Relaxed structures: Fm-3m BaS(100) on Fm-3m CaS(100)

4 cells of BaS(100) on 5 of CaS(100), with [01-1] along [01-3]; the film is strained by −0.5% and −0.5% in the plane and +0.4% along its normal. The learned potential PET-MAD placed the film on the substrate, for up to three pairs of terminations. DFT then relaxed up to 6 Å on each side of the interface, with the rest of the substrate held and the rest of the film rigid, and the same atoms of each slab alone.

The interface (24 Ba, 35 Ca and 59 S atoms), relaxed in r2SCAN+rVV10:
118
Lattice="4.0193 8.0386 0 -8.0386 4.0193 0 0 0 50.4" pbc="T T F"
S -2.006 2.008 7.103
S -6.026 6.027 7.103
S -2.006 6.027 7.103
S 2.013 6.027 7.103
S -2.006 10.046 7.103
Ca -4.016 4.017 7.184
Ca 0.003 4.017 7.184
Ca -4.016 8.036 7.184
Ca 0.003 8.036 7.184
Ca -4.016 12.055 7.184
Ca -2.007 2.009 9.943
Ca -6.027 6.028 9.943
Ca -2.007 6.028 9.943
Ca 2.012 6.028 9.943
Ca -2.007 10.047 9.943
S 0 -0.001 9.977
S -4.019 4.019 9.977
S 0 4.019 9.977
S -4.019 8.038 9.977
S 0 8.038 9.977
Ca 0 0 12.8
S -2.01 2.01 12.8
Ca -4.019 4.019 12.8
Ca 0 4.019 12.8
S -6.029 6.029 12.8
S -2.01 6.029 12.8
S 2.01 6.029 12.8
Ca -4.019 8.039 12.8
Ca 0 8.039 12.8
S -2.01 10.048 12.8
S 0 0 15.642
Ca -2.01 2.01 15.642
S -4.019 4.019 15.642
S 0 4.019 15.642
Ca -6.029 6.029 15.642
Ca -2.01 6.029 15.642
Ca 2.01 6.029 15.642
S -4.019 8.039 15.642
S 0 8.039 15.642
Ca -2.01 10.048 15.642
Ca 0 0 18.484
S -2.01 2.01 18.484
Ca -4.019 4.019 18.484
Ca 0 4.019 18.484
S -6.029 6.029 18.484
S -2.01 6.029 18.484
S 2.01 6.029 18.484
Ca -4.019 8.039 18.484
Ca 0 8.039 18.484
S -2.01 10.048 18.484
S 0.002 4.021 21.231
Ca -2.011 1.961 21.328
S -7.999 4.03 21.339
S -4.009 3.982 21.337
Ca -5.979 6.024 21.328
Ca -2.058 6.035 21.326
Ca 2.018 6.08 21.328
S -0.036 8.03 21.337
S -4.028 8.077 21.338
Ca -2.009 10.05 21.33
Ca 0.004 4.023 23.863
S -1.921 1.928 24.156
Ca -3.907 3.875 24.187
Ca -7.891 4.135 24.204
S -2.095 5.944 24.154
S -5.939 6.116 24.158
S 1.927 6.119 24.159
Ca -0.14 7.929 24.187
Ca -4.128 8.181 24.193
S -2.008 10.047 24.221
Ba -4.035 6.01 27.35
S -3.104 3.096 27.373
Ba -0.016 3.998 27.399
S -7.144 4.921 27.361
S -0.915 7.095 27.375
Ba 2.001 8.01 27.355
S -4.951 8.926 27.37
Ba -2.015 10.027 27.443
Ba -3.034 2.995 30.533
S -0.009 3.997 30.483
Ba -7.046 4.99 30.531
S -4.03 6.007 30.521
Ba -1.013 7.023 30.533
S 2.001 8.016 30.522
Ba -5.022 9.018 30.533
S -2.019 10.028 30.596
S -3.024 2.991 33.742
Ba -0.009 3.996 33.742
S -7.043 5.001 33.742
Ba -4.029 6.006 33.742
S -1.014 7.011 33.742
Ba 2.001 8.016 33.742
S -5.033 9.02 33.742
Ba -2.019 10.025 33.742
Ba -3.024 2.991 36.949
S -0.009 3.996 36.949
Ba -7.043 5.001 36.949
S -4.029 6.006 36.949
Ba -1.014 7.011 36.949
S 2.001 8.016 36.949
Ba -5.033 9.02 36.949
S -2.019 10.025 36.949
S -3.022 2.995 40.17
Ba -0.006 3.999 40.162
S -7.042 5.004 40.17
Ba -4.025 6.008 40.162
S -1.013 7.014 40.17
Ba 2.004 8.018 40.162
S -5.032 9.024 40.17
Ba -2.015 10.027 40.162
Ba -3.021 2.988 43.309
S -0.006 3.994 43.301
Ba -7.04 4.998 43.309
S -4.026 6.004 43.301
Ba -1.011 7.008 43.309
S 2.003 8.014 43.301
Ba -5.03 9.017 43.309
S -2.016 10.023 43.301

The strained slab of Fm-3m BaS(100) alone (24 Ba and 24 S atoms), relaxed in r2SCAN+rVV10:
48
Lattice="4.0193 8.0386 0 -8.0386 4.0193 0 0 0 30.24" pbc="T T F"
S -3.019 2.985 7.163
Ba -0.003 3.987 7.157
S -7.038 4.994 7.163
Ba -4.025 5.997 7.157
S -1.01 7.005 7.165
Ba 2.003 8.007 7.157
S -5.029 9.014 7.165
Ba -2.014 10.018 7.154
Ba -3.02 2.99 10.302
S -0.008 3.997 10.297
Ba -7.04 4.999 10.305
S -4.032 6.004 10.296
Ba -1.014 7.01 10.304
S 1.999 8.015 10.298
Ba -5.032 9.019 10.303
S -2.018 10.025 10.296
S -3.022 2.989 13.519
Ba -0.008 3.994 13.519
S -7.042 4.999 13.519
Ba -4.027 6.004 13.519
S -1.013 7.009 13.519
Ba 2.002 8.013 13.519
S -5.032 9.018 13.519
Ba -2.018 10.023 13.519
Ba -3.022 2.989 16.727
S -0.008 3.994 16.727
Ba -7.042 4.999 16.727
S -4.027 6.004 16.727
Ba -1.013 7.009 16.727
S 2.002 8.013 16.727
Ba -5.032 9.018 16.727
S -2.018 10.023 16.727
S -3.021 2.993 19.948
Ba -0.005 3.996 19.939
S -7.04 5.002 19.948
Ba -4.024 6.006 19.939
S -1.012 7.012 19.948
Ba 2.005 8.016 19.939
S -5.031 9.022 19.948
Ba -2.014 10.025 19.939
Ba -3.019 2.986 23.087
S -0.005 3.992 23.079
Ba -7.039 4.996 23.087
S -4.024 6.002 23.079
Ba -1.01 7.005 23.087
S 2.005 8.011 23.079
Ba -5.029 9.015 23.087
S -2.015 10.021 23.079
